Relaxed structures from a DFT study of As on Ru's site at the top of the slip by 1/3[-12-10] on (10-10) in Ru (P63/mmc)

They can include metastable forms and reference structures, such as a clean host or a free molecule. Learned potentials proposed many of the starting structures, and made any amorphous part.

A guest at one site (AsRu143), relaxed in r2SCAN with the slip held:
144
Lattice="5.4086 -8.5252 0 5.4086 8.5252 0 0.2704 0 21.2724" pbc="T T T"
Ru 5.407 -5.329 0.716
Ru 2.705 -1.066 0.714
Ru 5.409 -1.065 0.716
Ru 8.113 -1.064 0.716
Ru 2.705 3.197 0.714
Ru 5.409 3.196 0.716
Ru 8.113 3.195 0.716
Ru 5.407 7.46 0.716
Ru 4.057 -3.198 1.495
Ru 6.76 -3.196 1.496
Ru 1.348 1.066 1.492
Ru 4.06 1.066 1.493
Ru 6.761 1.066 1.496
Ru 9.465 1.066 1.497
Ru 4.057 5.329 1.495
Ru 6.76 5.327 1.496
Ru 6.761 -5.326 3.048
Ru 1.353 -1.068 3.048
Ru 4.056 -1.068 3.048
Ru 4.056 3.199 3.048
Ru 4.058 -5.328 3.05
Ru 6.759 -1.065 3.051
Ru 9.466 -1.066 3.05
Ru 6.759 3.197 3.051
Ru 5.415 -7.46 3.848
Ru 2.705 -3.195 3.835
Ru 5.409 -3.198 3.833
Ru 8.113 -3.199 3.835
Ru 2.703 1.066 3.829
Ru 5.404 1.066 3.847
Ru 8.111 1.066 3.842
Ru 5.409 5.329 3.833
Ru 5.407 -5.326 5.403
Ru 2.704 -1.064 5.401
Ru 5.412 -1.068 5.403
Ru 8.112 -1.082 5.411
Ru 2.704 3.195 5.401
Ru 5.412 3.2 5.403
Ru 8.112 3.213 5.411
Ru 5.407 7.457 5.403
Ru 4.064 1.066 6.144
Ru 4.061 -3.201 6.203
Ru 6.76 -3.196 6.202
Ru 1.342 1.066 6.158
Ru 6.76 1.066 6.204
Ru 9.46 1.066 6.193
Ru 4.061 5.332 6.203
Ru 6.76 5.327 6.202
Ru 4.058 -5.33 7.679
Ru 6.777 -5.314 7.679
Ru 1.368 -1.08 7.679
Ru 4.043 -1.081 7.68
Ru 6.756 -1.07 7.678
Ru 9.467 -1.064 7.679
Ru 4.043 3.212 7.68
Ru 6.756 3.201 7.678
As 2.712 1.066 8.502
Ru 5.352 -7.46 8.584
Ru 2.707 -3.209 8.575
Ru 5.416 -3.197 8.582
Ru 8.116 -3.185 8.575
Ru 5.439 1.066 8.602
Ru 8.11 1.066 8.553
Ru 5.416 5.328 8.582
Ru 4.324 -5.34 10.238
Ru 7.002 -5.238 10.227
Ru 1.594 -1.156 10.227
Ru 4.356 -1.127 10.24
Ru 7.033 -1.068 10.238
Ru 9.733 -1.054 10.238
Ru 7.033 3.199 10.238
Ru 4.356 3.258 10.24
Ru 2.965 1.066 11.002
Ru 5.693 -7.46 11.123
Ru 2.979 -3.211 11.136
Ru 5.673 -3.204 11.138
Ru 8.387 -3.182 11.136
Ru 5.685 1.066 11.131
Ru 8.376 1.066 11.124
Ru 5.673 5.335 11.138
Ru 5.677 -5.332 12.613
Ru 2.975 -1.066 12.571
Ru 5.682 -1.064 12.608
Ru 8.382 -1.061 12.603
Ru 2.975 3.198 12.571
Ru 5.682 3.195 12.608
Ru 8.382 3.192 12.603
Ru 5.677 7.464 12.613
Ru 4.322 -3.194 13.401
Ru 7.035 -3.201 13.399
Ru 1.629 1.066 13.372
Ru 4.321 1.066 13.362
Ru 7.034 1.066 13.396
Ru 9.735 1.066 13.387
Ru 4.322 5.325 13.401
Ru 7.035 5.333 13.399
Ru 4.326 -5.33 14.966
Ru 7.034 -5.331 14.961
Ru 1.626 -1.063 14.961
Ru 4.323 -1.062 14.959
Ru 7.033 -1.065 14.968
Ru 9.734 -1.064 14.966
Ru 4.323 3.193 14.959
Ru 7.033 3.196 14.968
Ru 5.683 -7.46 15.739
Ru 2.975 -3.195 15.748
Ru 5.679 -3.196 15.746
Ru 8.383 -3.199 15.748
Ru 2.974 1.066 15.741
Ru 5.675 1.066 15.739
Ru 8.384 1.066 15.747
Ru 5.679 5.328 15.746
Ru 5.679 -5.328 17.299
Ru 2.975 -1.065 17.3
Ru 5.679 -1.066 17.298
Ru 8.383 -1.065 17.302
Ru 2.975 3.196 17.3
Ru 5.679 3.197 17.298
Ru 8.383 3.197 17.302
Ru 5.679 7.459 17.299
Ru 4.327 -3.197 18.082
Ru 7.031 -3.197 18.083
Ru 1.622 1.066 18.078
Ru 4.328 1.066 18.08
Ru 7.029 1.066 18.08
Ru 9.737 1.066 18.082
Ru 4.327 5.329 18.082
Ru 7.031 5.328 18.083
Ru 4.328 -5.328 19.646
Ru 7.032 -5.328 19.646
Ru 1.623 -1.066 19.646
Ru 4.326 -1.066 19.645
Ru 7.03 -1.065 19.646
Ru 9.736 -1.066 19.646
Ru 4.326 3.197 19.645
Ru 7.03 3.196 19.646
Ru 5.682 -7.46 20.422
Ru 2.975 -3.197 20.421
Ru 5.679 -3.197 20.422
Ru 8.383 -3.197 20.421
Ru 2.975 1.066 20.421
Ru 5.676 1.066 20.422
Ru 8.383 1.066 20.419
Ru 5.679 5.328 20.422

A guest at one site (AsRu143), relaxed in r2SCAN with the slip held:
144
Lattice="5.4086 -8.5252 0 5.4086 8.5252 0 0.2704 0 21.2724" pbc="T T T"
Ru 5.408 -5.328 0.712
Ru 2.705 -1.067 0.716
Ru 5.408 -1.065 0.715
Ru 8.114 -1.064 0.716
Ru 2.706 3.197 0.714
Ru 5.409 3.197 0.716
Ru 8.112 3.197 0.717
Ru 5.408 7.458 0.715
Ru 4.055 -3.199 1.498
Ru 6.761 -3.197 1.497
Ru 1.352 1.066 1.497
Ru 4.058 1.068 1.496
Ru 6.76 1.067 1.497
Ru 9.464 1.068 1.498
Ru 4.058 5.326 1.496
Ru 6.76 5.327 1.497
Ru 1.354 -1.066 3.05
Ru 4.057 -1.065 3.05
Ru 6.762 -1.065 3.05
Ru 9.465 -1.066 3.05
Ru 6.759 3.197 3.048
Ru 4.069 -5.328 3.066
Ru 6.76 -5.328 3.06
Ru 4.042 3.197 3.065
Ru 5.41 -7.464 3.831
Ru 2.705 -3.198 3.832
Ru 5.41 -3.192 3.831
Ru 8.112 -3.191 3.835
Ru 2.703 1.059 3.835
Ru 5.407 1.068 3.833
Ru 8.114 1.067 3.832
Ru 5.407 5.326 3.833
Ru 5.373 -5.328 5.378
Ru 2.708 -1.073 5.405
Ru 5.408 -1.064 5.398
Ru 8.117 -1.058 5.405
Ru 2.742 3.197 5.368
Ru 5.407 3.197 5.419
Ru 8.105 3.197 5.403
Ru 5.408 7.458 5.398
Ru 4.052 -3.196 6.197
Ru 6.764 -3.186 6.214
Ru 1.355 1.055 6.214
Ru 4.06 1.059 6.197
Ru 6.758 1.059 6.198
Ru 9.461 1.065 6.197
Ru 4.06 5.335 6.197
Ru 6.758 5.335 6.198
Ru 4.033 -5.328 7.681
As 6.766 -5.328 7.676
Ru 1.346 -1.066 7.681
Ru 4.083 -1.076 7.668
Ru 6.754 -1.065 7.681
Ru 9.492 -1.055 7.668
Ru 4.025 3.197 7.69
Ru 6.769 3.197 7.669
Ru 5.384 -7.468 8.585
Ru 2.693 -3.177 8.563
Ru 5.384 -3.189 8.585
Ru 8.155 -3.081 8.574
Ru 2.746 0.95 8.574
Ru 8.102 1.045 8.563
Ru 5.402 1.082 8.566
Ru 5.402 5.311 8.566
Ru 4.323 -5.328 10.241
Ru 7.016 -5.328 10.178
Ru 1.622 -1.076 10.235
Ru 4.325 -1.074 10.227
Ru 7.031 -1.055 10.235
Ru 9.733 -1.057 10.227
Ru 4.35 3.197 10.243
Ru 7.032 3.197 10.231
Ru 5.678 -7.459 11.125
Ru 2.975 -3.198 11.123
Ru 5.678 -3.198 11.125
Ru 8.386 -3.203 11.116
Ru 2.977 1.071 11.116
Ru 5.677 1.07 11.124
Ru 8.383 1.067 11.123
Ru 5.677 5.324 11.124
Ru 5.68 -5.328 12.597
Ru 2.973 -1.064 12.593
Ru 5.681 -1.066 12.592
Ru 8.382 -1.067 12.593
Ru 2.971 3.197 12.572
Ru 5.683 3.197 12.603
Ru 8.382 3.197 12.597
Ru 5.681 7.46 12.592
Ru 4.327 -3.195 13.392
Ru 7.033 -3.198 13.392
Ru 1.624 1.067 13.392
Ru 4.325 1.065 13.388
Ru 7.032 1.064 13.393
Ru 9.736 1.063 13.392
Ru 4.325 5.329 13.388
Ru 7.032 5.33 13.393
Ru 4.329 -5.328 14.963
Ru 7.031 -5.328 14.963
Ru 1.622 -1.066 14.962
Ru 4.327 -1.065 14.962
Ru 7.031 -1.065 14.962
Ru 9.736 -1.067 14.962
Ru 4.322 3.197 14.959
Ru 7.033 3.197 14.962
Ru 5.68 -7.46 15.745
Ru 2.976 -3.197 15.747
Ru 5.68 -3.197 15.745
Ru 8.382 -3.198 15.745
Ru 2.974 1.066 15.745
Ru 5.678 1.067 15.746
Ru 8.384 1.065 15.747
Ru 5.678 5.327 15.746
Ru 5.679 -5.328 17.299
Ru 2.974 -1.066 17.3
Ru 5.679 -1.065 17.3
Ru 8.383 -1.066 17.3
Ru 2.976 3.197 17.299
Ru 5.678 3.197 17.302
Ru 8.383 3.197 17.302
Ru 5.679 7.459 17.3
Ru 4.326 -3.197 18.081
Ru 7.031 -3.196 18.08
Ru 1.623 1.065 18.08
Ru 4.327 1.066 18.081
Ru 7.031 1.066 18.078
Ru 9.735 1.066 18.081
Ru 4.327 5.328 18.081
Ru 7.031 5.328 18.078
Ru 4.331 -5.328 19.649
Ru 7.031 -5.328 19.647
Ru 1.623 -1.067 19.645
Ru 4.327 -1.066 19.646
Ru 7.031 -1.065 19.645
Ru 9.736 -1.065 19.646
Ru 4.323 3.197 19.648
Ru 7.031 3.197 19.643
Ru 5.68 -7.461 20.421
Ru 2.976 -3.198 20.423
Ru 5.68 -3.196 20.421
Ru 8.382 -3.196 20.422
Ru 2.973 1.065 20.422
Ru 5.678 1.066 20.423
Ru 8.385 1.066 20.423
Ru 5.678 5.328 20.423

A guest at one site (AsRu143), relaxed in r2SCAN with the slip held:
144
Lattice="5.4086 -8.5252 0 5.4086 8.5252 0 0.2704 0 21.2724" pbc="T T T"
Ru 5.408 -5.327 0.713
Ru 2.704 -1.068 0.714
Ru 5.408 -1.064 0.712
Ru 8.114 -1.064 0.713
Ru 2.704 3.199 0.714
Ru 5.408 3.195 0.712
Ru 8.114 3.196 0.713
Ru 5.408 7.458 0.713
Ru 4.056 -3.196 1.492
Ru 6.76 -3.197 1.497
Ru 1.352 1.066 1.494
Ru 4.052 1.066 1.512
Ru 6.761 1.066 1.495
Ru 9.47 1.066 1.512
Ru 4.056 5.328 1.492
Ru 6.76 5.328 1.497
Ru 4.054 -5.327 3.043
Ru 6.76 -5.325 3.043
Ru 1.352 -1.069 3.043
Ru 4.059 -1.067 3.044
Ru 9.463 -1.067 3.043
Ru 4.059 3.198 3.044
Ru 6.761 -1.068 3.05
Ru 6.761 3.199 3.05
Ru 5.404 -7.46 3.807
Ru 2.706 -3.199 3.828
Ru 5.406 -3.195 3.828
Ru 8.115 -3.195 3.828
Ru 2.71 1.066 3.806
Ru 5.404 1.066 3.839
Ru 8.118 1.066 3.838
Ru 5.406 5.326 3.828
Ru 5.392 -5.304 5.402
Ru 2.721 -1.09 5.403
Ru 5.412 -1.076 5.406
Ru 8.108 -1.076 5.405
Ru 2.721 3.221 5.403
Ru 5.412 3.207 5.406
Ru 8.108 3.207 5.405
Ru 5.392 7.435 5.402
Ru 4.055 -3.198 6.204
Ru 6.76 -3.217 6.199
As 1.354 1.066 6.154
Ru 4.103 1.066 6.214
Ru 6.762 1.066 6.2
Ru 9.421 1.066 6.213
Ru 4.055 5.329 6.204
Ru 6.76 5.348 6.199
Ru 4.051 -5.325 7.681
Ru 6.762 -5.343 7.671
Ru 1.353 -1.051 7.671
Ru 4.059 -1.076 7.677
Ru 6.762 -1.079 7.674
Ru 9.46 -1.069 7.681
Ru 4.059 3.208 7.677
Ru 6.762 3.21 7.674
Ru 5.417 -7.46 8.596
Ru 2.699 -3.197 8.565
Ru 5.4 -3.19 8.562
Ru 8.107 -3.197 8.565
Ru 2.712 1.066 8.606
Ru 5.428 1.066 8.572
Ru 8.105 1.066 8.57
Ru 5.4 5.321 8.562
Ru 7.03 -5.365 10.233
Ru 4.325 -5.302 10.238
Ru 4.329 -1.078 10.235
Ru 7.032 -1.051 10.231
Ru 9.733 -1.091 10.238
Ru 1.622 -1.029 10.233
Ru 4.329 3.21 10.235
Ru 7.032 3.182 10.231
Ru 5.655 -7.46 11.128
Ru 2.967 -3.195 11.121
Ru 5.69 -3.198 11.119
Ru 8.376 -3.198 11.121
Ru 2.992 1.066 11.119
Ru 5.67 1.066 11.125
Ru 8.392 1.066 11.121
Ru 5.69 5.329 11.119
Ru 5.677 -5.328 12.595
Ru 2.977 -1.066 12.596
Ru 5.678 -1.066 12.598
Ru 8.384 -1.066 12.598
Ru 2.977 3.197 12.596
Ru 5.678 3.197 12.598
Ru 8.384 3.198 12.598
Ru 5.677 7.459 12.595
Ru 4.328 -3.197 13.39
Ru 7.032 -3.197 13.393
Ru 1.622 1.066 13.382
Ru 4.329 1.066 13.402
Ru 7.031 1.066 13.388
Ru 9.731 1.066 13.401
Ru 4.328 5.328 13.39
Ru 7.032 5.328 13.393
Ru 4.327 -5.327 14.965
Ru 7.031 -5.329 14.962
Ru 1.623 -1.065 14.962
Ru 4.327 -1.066 14.964
Ru 7.031 -1.067 14.965
Ru 9.735 -1.066 14.965
Ru 4.327 3.198 14.964
Ru 7.031 3.198 14.965
Ru 5.68 -7.46 15.746
Ru 2.975 -3.196 15.746
Ru 5.68 -3.197 15.747
Ru 8.383 -3.198 15.746
Ru 2.974 1.066 15.746
Ru 5.678 1.066 15.747
Ru 8.383 1.066 15.748
Ru 5.68 5.329 15.747
Ru 5.679 -5.328 17.3
Ru 2.975 -1.066 17.3
Ru 5.679 -1.066 17.301
Ru 8.384 -1.066 17.3
Ru 2.975 3.197 17.3
Ru 5.679 3.197 17.301
Ru 8.384 3.197 17.3
Ru 5.679 7.46 17.3
Ru 4.327 -3.197 18.08
Ru 7.031 -3.198 18.079
Ru 1.622 1.066 18.08
Ru 4.326 1.066 18.081
Ru 7.031 1.066 18.08
Ru 9.736 1.066 18.08
Ru 4.327 5.328 18.08
Ru 7.031 5.329 18.079
Ru 4.327 -5.329 19.646
Ru 7.031 -5.328 19.645
Ru 1.623 -1.065 19.645
Ru 4.326 -1.065 19.646
Ru 7.031 -1.066 19.646
Ru 9.736 -1.065 19.646
Ru 4.326 3.196 19.646
Ru 7.031 3.197 19.646
Ru 5.679 -7.46 20.419
Ru 2.976 -3.197 20.419
Ru 5.678 -3.196 20.419
Ru 8.384 -3.196 20.419
Ru 2.975 1.066 20.419
Ru 5.679 1.066 20.421
Ru 8.383 1.066 20.422
Ru 5.678 5.328 20.419

A guest at one site (AsRu143), relaxed in r2SCAN with the slip held:
144
Lattice="5.4086 -8.5252 0 5.4086 8.5252 0 0.2704 0 21.2724" pbc="T T T"
Ru 5.371 -5.328 0.701
Ru 2.704 -1.052 0.716
Ru 5.409 -1.066 0.71
Ru 8.113 -1.079 0.716
As 2.704 3.197 0.718
Ru 5.446 3.197 0.701
Ru 8.113 3.197 0.719
Ru 5.409 7.46 0.71
Ru 4.053 -3.192 1.497
Ru 6.755 -3.175 1.5
Ru 1.347 1.044 1.5
Ru 4.062 1.044 1.5
Ru 6.764 1.061 1.497
Ru 9.462 1.06 1.497
Ru 4.062 5.35 1.5
Ru 6.764 5.333 1.497
Ru 4.056 -5.328 3.051
Ru 6.757 -5.328 3.08
Ru 1.352 -1.071 3.055
Ru 4.056 -1.071 3.055
Ru 6.761 -1.061 3.055
Ru 9.465 -1.061 3.055
Ru 4.059 3.197 3.079
Ru 6.761 3.197 3.051
Ru 5.406 -7.462 3.839
Ru 2.704 -3.19 3.833
Ru 5.406 -3.194 3.839
Ru 8.113 -3.195 3.837
Ru 2.704 1.063 3.837
Ru 5.411 1.063 3.839
Ru 8.113 1.059 3.833
Ru 5.411 5.33 3.839
Ru 5.415 -5.328 5.39
Ru 2.704 -1.064 5.405
Ru 5.408 -1.066 5.41
Ru 8.113 -1.067 5.405
Ru 2.705 3.197 5.41
Ru 5.402 3.197 5.39
Ru 8.113 3.197 5.403
Ru 5.408 7.46 5.41
Ru 4.057 -3.196 6.205
Ru 6.759 -3.196 6.205
Ru 1.351 1.065 6.205
Ru 4.058 1.065 6.205
Ru 6.76 1.066 6.205
Ru 9.466 1.065 6.205
Ru 4.058 5.329 6.205
Ru 6.76 5.328 6.205
Ru 4.057 -5.328 7.672
Ru 6.758 -5.328 7.677
Ru 1.353 -1.065 7.677
Ru 4.055 -1.065 7.677
Ru 6.762 -1.066 7.677
Ru 9.464 -1.066 7.677
Ru 4.058 3.197 7.676
Ru 6.761 3.197 7.672
Ru 5.408 -7.458 8.564
Ru 2.705 -3.199 8.564
Ru 5.408 -3.198 8.564
Ru 8.112 -3.199 8.565
Ru 2.704 1.068 8.565
Ru 5.409 1.068 8.565
Ru 8.113 1.067 8.564
Ru 5.409 5.326 8.565
Ru 4.328 -5.328 10.232
Ru 7.03 -5.328 10.232
Ru 1.622 -1.065 10.234
Ru 4.328 -1.065 10.234
Ru 7.031 -1.067 10.234
Ru 9.736 -1.066 10.234
Ru 4.328 3.197 10.231
Ru 7.029 3.197 10.233
Ru 5.678 -7.459 11.121
Ru 2.975 -3.197 11.118
Ru 5.678 -3.197 11.121
Ru 8.384 -3.198 11.12
Ru 2.975 1.067 11.12
Ru 5.679 1.066 11.121
Ru 8.383 1.066 11.118
Ru 5.679 5.328 11.121
Ru 5.68 -5.328 12.595
Ru 2.975 -1.065 12.593
Ru 5.679 -1.066 12.595
Ru 8.383 -1.066 12.593
Ru 2.975 3.197 12.596
Ru 5.678 3.197 12.596
Ru 8.383 3.197 12.592
Ru 5.679 7.46 12.595
Ru 4.327 -3.197 13.39
Ru 7.032 -3.196 13.388
Ru 1.623 1.065 13.388
Ru 4.326 1.064 13.389
Ru 7.031 1.065 13.39
Ru 9.735 1.066 13.39
Ru 4.326 5.329 13.389
Ru 7.031 5.329 13.39
Ru 4.327 -5.328 14.964
Ru 7.032 -5.328 14.96
Ru 1.622 -1.067 14.962
Ru 4.327 -1.067 14.962
Ru 7.031 -1.064 14.962
Ru 9.736 -1.064 14.962
Ru 4.326 3.197 14.96
Ru 7.032 3.197 14.962
Ru 5.678 -7.456 15.745
Ru 2.975 -3.199 15.744
Ru 5.678 -3.2 15.745
Ru 8.383 -3.197 15.745
Ru 2.975 1.066 15.745
Ru 5.68 1.069 15.745
Ru 8.383 1.067 15.744
Ru 5.68 5.325 15.745
Ru 5.688 -5.328 17.317
Ru 2.975 -1.067 17.295
Ru 5.679 -1.066 17.295
Ru 8.383 -1.064 17.295
Ru 2.974 3.197 17.301
Ru 5.67 3.197 17.317
Ru 8.383 3.197 17.29
Ru 5.679 7.459 17.295
Ru 4.327 -3.198 18.078
Ru 7.031 -3.192 18.077
Ru 1.622 1.061 18.077
Ru 4.327 1.061 18.077
Ru 7.031 1.066 18.078
Ru 9.736 1.066 18.078
Ru 4.327 5.333 18.077
Ru 7.031 5.328 18.078
Ru 4.328 -5.328 19.645
Ru 7.004 -5.328 19.627
Ru 1.619 -1.072 19.644
Ru 4.331 -1.072 19.643
Ru 7.027 -1.059 19.644
Ru 9.739 -1.059 19.643
Ru 4.355 3.197 19.626
Ru 7.03 3.197 19.645
Ru 5.674 -7.47 20.42
Ru 2.975 -3.192 20.422
Ru 5.674 -3.186 20.42
Ru 8.383 -3.174 20.418
Ru 2.975 1.042 20.418
Ru 5.683 1.055 20.42
Ru 8.383 1.061 20.422
Ru 5.683 5.339 20.42

A guest at one site (AsRu143), relaxed in r2SCAN with the slip held:
144
Lattice="5.4086 -8.5252 0 5.4086 8.5252 0 0.2704 0 21.2724" pbc="T T T"
Ru 2.706 -1.069 0.719
Ru 5.407 -1.063 0.719
Ru 8.114 -1.062 0.719
Ru 2.711 3.197 0.749
Ru 5.407 3.197 0.715
Ru 8.115 3.197 0.715
Ru 5.407 7.456 0.719
Ru 5.401 -5.328 0.75
Ru 4.054 -3.194 1.502
Ru 6.761 -3.195 1.499
Ru 1.352 1.064 1.499
Ru 4.059 1.063 1.502
Ru 6.761 1.059 1.497
Ru 9.463 1.063 1.502
Ru 4.059 5.331 1.502
Ru 6.761 5.335 1.497
Ru 4.065 -5.328 3.034
Ru 1.352 -1.063 3.05
Ru 6.761 -1.068 3.05
Ru 4.048 3.197 3.033
Ru 6.761 -5.328 3.054
Ru 4.057 -1.066 3.055
Ru 9.465 -1.065 3.055
Ru 6.761 3.197 3.052
Ru 5.408 -7.462 3.836
Ru 2.705 -3.198 3.836
Ru 5.408 -3.195 3.836
Ru 8.114 -3.195 3.836
Ru 2.705 1.064 3.836
Ru 5.408 1.067 3.835
Ru 8.113 1.067 3.836
Ru 5.408 5.327 3.835
Ru 5.406 -5.328 5.411
Ru 2.705 -1.066 5.408
Ru 5.408 -1.065 5.408
Ru 8.114 -1.065 5.408
Ru 2.707 3.197 5.41
Ru 5.41 3.197 5.406
Ru 8.111 3.197 5.408
Ru 5.408 7.459 5.408
Ru 4.057 -3.197 6.203
Ru 6.761 -3.197 6.201
Ru 1.352 1.065 6.201
Ru 4.056 1.066 6.203
Ru 6.761 1.065 6.2
Ru 9.465 1.066 6.203
Ru 4.056 5.328 6.203
Ru 6.761 5.328 6.2
Ru 4.055 -5.328 7.677
Ru 6.761 -5.328 7.675
Ru 1.353 -1.064 7.678
Ru 4.057 -1.065 7.677
Ru 6.761 -1.067 7.678
Ru 9.465 -1.066 7.677
Ru 4.057 3.197 7.676
Ru 6.76 3.197 7.676
Ru 5.41 -7.459 8.564
Ru 2.704 -3.197 8.563
Ru 5.41 -3.197 8.564
Ru 8.111 -3.198 8.565
Ru 2.703 1.067 8.565
Ru 5.409 1.066 8.565
Ru 8.113 1.066 8.563
Ru 5.409 5.328 8.565
Ru 4.329 -5.328 10.234
Ru 7.032 -5.328 10.233
Ru 1.622 -1.066 10.23
Ru 4.326 -1.066 10.232
Ru 7.03 -1.065 10.23
Ru 9.735 -1.065 10.232
Ru 4.326 3.197 10.234
Ru 7.032 3.197 10.229
Ru 5.679 -7.46 11.12
Ru 2.975 -3.197 11.119
Ru 5.679 -3.196 11.12
Ru 8.383 -3.196 11.119
Ru 2.975 1.065 11.119
Ru 5.679 1.065 11.12
Ru 8.383 1.066 11.119
Ru 5.679 5.328 11.12
Ru 5.681 -5.328 12.592
Ru 2.975 -1.066 12.594
Ru 5.678 -1.065 12.595
Ru 8.384 -1.065 12.594
Ru 2.973 3.197 12.591
Ru 5.683 3.197 12.595
Ru 8.38 3.197 12.597
Ru 5.678 7.459 12.595
Ru 4.325 -3.2 13.389
Ru 7.031 -3.196 13.389
Ru 1.622 1.065 13.389
Ru 4.328 1.068 13.389
Ru 7.031 1.066 13.388
Ru 9.734 1.069 13.389
Ru 4.328 5.325 13.389
Ru 7.031 5.328 13.388
Ru 4.338 -5.328 14.978
Ru 7.031 -5.328 14.965
Ru 1.623 -1.068 14.959
Ru 4.327 -1.065 14.958
Ru 7.031 -1.063 14.959
Ru 9.735 -1.066 14.958
Ru 4.316 3.197 14.978
Ru 7.031 3.197 14.952
Ru 5.678 -7.465 15.742
Ru 2.975 -3.198 15.743
Ru 5.678 -3.191 15.742
Ru 8.384 -3.191 15.742
Ru 2.975 1.06 15.742
Ru 5.679 1.066 15.743
Ru 8.384 1.067 15.743
Ru 5.679 5.327 15.743
Ru 5.653 -5.328 17.279
Ru 2.979 -1.073 17.296
Ru 5.674 -1.058 17.296
Ru 8.388 -1.058 17.296
Ru 3.002 3.197 17.278
Ru 5.679 3.197 17.298
Ru 8.384 3.197 17.298
Ru 5.674 7.452 17.296
Ru 4.322 -3.186 18.08
Ru 7.031 -3.17 18.074
Ru 1.623 1.039 18.074
Ru 4.331 1.055 18.08
Ru 7.031 1.061 18.081
Ru 9.731 1.055 18.08
Ru 4.331 5.339 18.08
Ru 7.031 5.333 18.081
Ru 4.289 -5.328 19.633
As 7.031 -5.328 19.638
Ru 1.623 -1.052 19.648
Ru 4.327 -1.066 19.641
Ru 7.031 -1.08 19.648
Ru 9.735 -1.066 19.641
Ru 4.365 3.197 19.632
Ru 7.031 3.197 19.65
Ru 5.674 -7.477 20.426
Ru 2.971 -3.19 20.421
Ru 5.674 -3.18 20.426
Ru 8.388 -3.18 20.425
Ru 2.98 1.048 20.425
Ru 5.683 1.059 20.422
Ru 8.379 1.059 20.421
Ru 5.683 5.335 20.422
